Relaxed surfaces of Cr3FeNiSiC (F-43m)

Miller indices refer to the conventional cell with roughly a = 10.7 Å. A slab's termination, or an adsorbate's site, needn't be the most stable one. Unless it was free, the lattice is the bulk crystal's, which may come from another functional.

A (111) slab (8 C, 24 Cr, 8 Fe, 8 Ni and 8 Si atoms, net moment 11 μB), relaxed in r2SCAN with the first 21 atoms held:
56
Lattice="7.554 0 0 -3.777 6.5419 0 0 0 25.2518" pbc="T T F"
Cr -1.475 3.51 11.089
Cr 1.475 3.51 11.089
Cr 0 6.065 11.089
C 0 2.183 11.523
C -1.887 5.451 11.523
C 1.887 5.451 11.523
Si 3.777 2.181 11.616
Cr 1.461 0.843 11.944
Cr 6.093 0.843 11.944
Cr 3.777 4.855 11.944
Ni 3.777 0.689 13.308
Ni 2.485 2.927 13.308
Ni 5.069 2.927 13.308
Cr 0 2.658 13.498
Cr -1.475 5.213 13.498
Cr 1.475 5.213 13.498
Fe 0 0 13.89
Si 1.965 1.134 14.575
Si 5.589 1.134 14.575
Si 3.777 4.273 14.575
C 0 4.361 14.604
Ni 0 2.921 7.142
Ni -1.247 5.081 7.142
Ni 1.247 5.081 7.142
Cr 1.483 0.856 7.431
Cr 6.071 0.856 7.431
Cr 3.777 4.829 7.431
Fe 3.777 2.181 7.516
Si -1.803 3.32 8.382
Si 1.803 3.32 8.382
Si 0 6.443 8.382
C 0 0 8.484
Ni 0 4.361 9.274
Cr 0 1.718 9.565
Cr -2.289 5.683 9.565
Cr 2.289 5.683 9.565
Fe 2.57 1.484 9.691
Fe 4.984 1.484 9.691
Fe 3.777 3.575 9.691
Ni 3.777 2.181 15.45
Cr -1.434 3.534 15.715
Cr 1.434 3.534 15.715
Cr 0 6.017 15.715
Fe 0 1.39 15.858
Fe -2.573 5.847 15.858
Fe 2.573 5.847 15.858
Cr 2.29 1.322 17.295
Cr 5.264 1.322 17.295
Cr 3.777 3.897 17.295
C 3.777 0.027 17.784
C 1.912 3.258 17.784
C 5.642 3.258 17.784
Si 0 0 17.891
Cr 0 2.672 17.938
Cr -1.463 5.206 17.938
Cr 1.463 5.206 17.938

A (110) slab (12 C, 36 Cr, 12 Fe, 12 Ni and 12 Si atoms, net moment 19.5 μB), relaxed in r2SCAN with the first 28 atoms held:
84
Lattice="7.554 0 0 0 10.6829 0 0 0 24.3969" pbc="T T F"
Fe 3.777 3.529 10.917
Ni 0 4.428 10.995
Cr 1.461 0 11.164
Cr 6.093 0 11.164
Cr 2.302 8.012 11.178
Cr 5.252 8.012 11.178
Si 0 6.623 11.515
C 0 1.337 11.593
C 3.777 6.678 11.59
Si 3.777 1.282 11.668
Cr 1.475 2.671 12.005
Cr 6.079 2.671 12.005
Cr 2.316 5.341 12.019
Cr 5.238 5.341 12.019
Ni 3.777 9.769 12.188
Fe 0 8.871 12.266
Cr 0 0.584 13.48
Ni 2.485 0.914 13.48
Ni 5.069 0.914 13.48
Cr 3.777 3.276 13.48
C 1.887 4.005 13.48
C 5.667 4.005 13.48
Cr 0 4.757 13.48
Fe 1.214 7.154 13.48
Fe 6.34 7.154 13.48
Cr 3.777 7.407 13.48
Si 1.965 9.401 13.48
Si 5.589 9.401 13.48
Fe 0 9.099 7.103
Ni 3.777 9.585 7.193
Cr 1.487 2.552 7.539
Cr 6.067 2.552 7.539
Cr 2.332 5.546 7.491
Cr 5.222 5.546 7.491
C 3.777 6.974 7.596
Si 3.777 1.048 7.657
C 0 1.109 7.705
Si 0 6.735 7.803
Cr 2.216 8.069 8.247
Cr 5.338 8.069 8.247
Fe 3.777 3.417 8.299
Ni 0 4.466 8.298
Cr 1.485 10.667 8.312
Cr 6.069 10.667 8.312
Fe 2.587 1.802 9.682
Fe 4.967 1.802 9.682
Cr 0 2.053 9.701
Si 1.805 4.048 9.689
Si 5.749 4.048 9.689
Cr 3.777 5.881 9.668
Ni 1.265 6.252 9.697
Ni 6.289 6.252 9.697
Cr 0 8.634 9.738
Cr 3.777 10.078 9.709
C 1.892 9.336 9.751
C 5.662 9.336 9.751
Fe 0 8.896 14.682
Ni 3.777 9.756 14.769
Cr 1.516 2.68 14.962
Cr 6.038 2.68 14.962
Cr 2.3 5.324 14.95
Cr 5.254 5.324 14.95
C 0 1.333 15.345
Si 3.777 1.268 15.32
C 3.777 6.68 15.377
Si 0 6.646 15.462
Cr 1.475 0.015 15.759
Cr 6.079 0.015 15.759
Cr 2.281 7.975 15.75
Cr 5.273 7.975 15.75
Ni 0 4.447 15.99
Fe 3.777 3.473 16.15
Cr 0 2.187 17.138
C 1.755 9.445 17.096
C 5.799 9.445 17.096
Cr 3.777 5.803 17.163
Cr 0 8.617 17.186
Cr 3.777 10.037 17.193
Si 1.8 4.029 17.289
Si 5.754 4.029 17.289
Ni 1.265 6.229 17.272
Ni 6.289 6.229 17.272
Fe 2.603 1.764 17.398
Fe 4.951 1.764 17.398

A (311) slab (16 C, 48 Cr, 16 Fe, 16 Ni and 16 Si atoms, net moment 20.9 μB), relaxed in r2SCAN with the first 42 atoms held:
112
Lattice="7.554 0 0 -3.777 12.5268 0 0 0 27.1641" pbc="T T F"
Fe 0 3.742 11.53
Cr 3.777 6.584 11.513
Cr -1.461 8.154 11.607
Cr 1.461 8.154 11.607
Ni -2.485 10.639 11.768
Ni 2.485 10.639 11.768
Cr 0 10.498 12.066
C 3.777 -0.001 12.19
C 1.89 6.263 12.193
C 5.664 6.263 12.193
Si 3.777 12.435 12.208
Cr 3.777 2.02 12.336
Fe 1.214 1.912 12.566
Fe 6.34 1.912 12.566
Cr 2.302 4.36 12.771
Cr 5.252 4.36 12.771
Cr 0 5.952 12.852
Ni 3.777 8.691 12.87
Cr -1.461 12.344 13.582
Cr 1.461 12.344 13.582
Fe 0 8.378 13.716
C 3.777 3.418 13.802
Si -1.965 9.703 13.754
Si 1.965 9.703 13.754
Si 0 3.462 13.883
Cr 2.302 7.028 14.029
Cr 5.252 7.028 14.029
Ni 3.777 11.028 13.972
Cr 0 0.89 14.734
Cr 2.316 2.46 14.828
Cr 5.238 2.46 14.828
Fe 0 10.575 14.751
Ni -1.292 4.945 14.989
Ni 1.292 4.945 14.989
Cr 3.777 4.804 15.287
C 1.887 0.569 15.414
C 5.667 0.569 15.414
Si 0 6.741 15.429
C 3.777 6.832 15.411
Cr 3.777 8.852 15.557
Fe -1.214 8.744 15.787
Fe 1.214 8.744 15.787
Fe 3.792 7.299 7.23
Cr 2.022 11.166 7.18
Si -1.616 8.343 7.269
Si 1.731 8.605 7.28
Si 3.747 2.016 7.48
Ni -0.067 9.853 7.474
Cr -1.528 5.827 7.699
Cr 1.541 5.937 7.662
C 0.009 1.915 8.167
Fe 3.906 9.452 8.154
Cr -0.022 12.192 8.444
Cr 1.642 1.196 8.496
Cr 5.903 1.284 8.472
Ni 2.516 3.711 8.456
Ni 5.007 3.697 8.464
C -1.935 11.826 8.896
Cr 0.003 3.713 8.964
Si 3.765 5.554 8.973
C 0.007 5.685 8.967
C 1.933 11.937 9.011
Cr 0 7.709 9.133
Fe 2.578 7.618 9.3
Fe 4.981 7.593 9.327
Cr -1.497 9.994 9.534
Cr 1.49 10.009 9.559
Ni 3.763 1.838 9.748
Cr 3.796 11.633 9.672
Fe -0.005 1.555 10.417
Cr -1.488 5.5 10.378
Cr 1.489 5.506 10.373
Si 1.962 2.907 10.544
Si 5.583 2.904 10.552
C -0.005 9.105 10.575
Si 3.776 9.149 10.648
Ni 3.774 4.192 10.742
Cr 5.26 0.197 10.849
Cr 2.272 0.202 10.852
Cr -2.283 11.184 15.975
Cr 2.275 11.186 15.962
Cr 3.769 0.248 16.11
Ni 0.004 3.005 16.087
Cr 2.342 6.681 16.783
Cr 5.235 6.674 16.781
Fe 3.788 2.655 16.998
Si 1.88 4.012 16.957
Si 5.712 4.016 16.955
C 3.764 10.235 16.988
Si 0.001 10.299 17.089
Ni 0.018 5.336 17.188
Cr 1.498 1.378 17.253
Cr 5.99 1.37 17.26
Cr 0.01 7.721 17.96
Cr -2.307 9.354 18.009
Cr 2.282 9.36 18.019
Fe 3.826 4.857 18.175
Ni -1.306 11.695 18.303
Ni 1.239 11.729 18.286
Cr 3.714 11.739 18.344
Cr 0.041 3.202 18.64
Si 3.707 0.986 18.708
C -0.218 1.246 18.738
C -1.769 7.503 18.762
C 1.812 7.505 18.764
Cr 3.802 7.268 18.917
Fe 5.027 3.021 19.137
Cr -1.505 5.545 19.116
Cr 1.58 5.551 19.089
Fe 2.627 3.13 19.191
Ni -0.02 9.818 19.241
Cr 1.347 0.854 19.781

A (100) slab (8 C, 24 Cr, 8 Fe, 8 Ni and 8 Si atoms, net moment 17.9 μB), relaxed in r2SCAN:
56
Lattice="7.554 0 0 0 7.554 0 0 0 24.9629" pbc="T T F"
Cr 1.716 1.267 7.324
Cr 5.838 6.287 7.324
Ni 3.861 2.472 8.019
Ni 3.693 5.082 8.019
Cr 3.777 0 8.114
Si 2.025 3.624 8.347
Si 5.529 3.93 8.347
C 5.793 0.28 8.496
C 1.761 7.274 8.496
Fe 7.451 2.569 8.789
Fe 0.103 4.985 8.789
Cr 0 0 9.272
Cr 2.249 1.486 9.87
Cr 5.278 1.564 9.884
Cr 2.276 5.99 9.884
Cr 5.305 6.068 9.87
Cr 3.777 3.777 10.401
Fe 1.221 3.772 10.614
Fe 6.333 3.782 10.614
Si 7.547 1.834 11.183
C 3.778 1.913 11.17
C 3.776 5.641 11.17
Si 0.007 5.72 11.183
Ni 1.29 -0.001 11.58
Ni 6.264 0.001 11.58
Cr 3.777 0 11.884
Cr 2.313 2.306 12.478
Cr 5.248 2.313 12.485
Cr 2.306 5.241 12.485
Cr 5.241 5.248 12.478
Cr 0 3.777 13.079
Ni 0.001 1.29 13.383
Ni -0.001 6.264 13.383
Si 1.834 0.007 13.78
C 1.913 3.776 13.793
C 5.641 3.778 13.793
Si 5.72 7.547 13.78
Fe 3.782 1.221 14.349
Fe 3.772 6.333 14.349
Cr 3.777 3.777 14.561
Cr 6.068 2.249 15.093
Cr 1.564 2.276 15.079
Cr 1.486 5.305 15.093
Cr 5.99 5.278 15.079
Cr 0 0 15.691
Fe 2.569 0.103 16.174
Fe 4.985 7.451 16.174
C 0.28 1.761 16.467
C 7.274 5.793 16.467
Si 3.93 2.025 16.616
Si 3.624 5.529 16.616
Cr 0 3.777 16.849
Ni 2.472 3.693 16.944
Ni 5.082 3.861 16.944
Cr 6.287 1.716 17.639
Cr 1.267 5.838 17.639
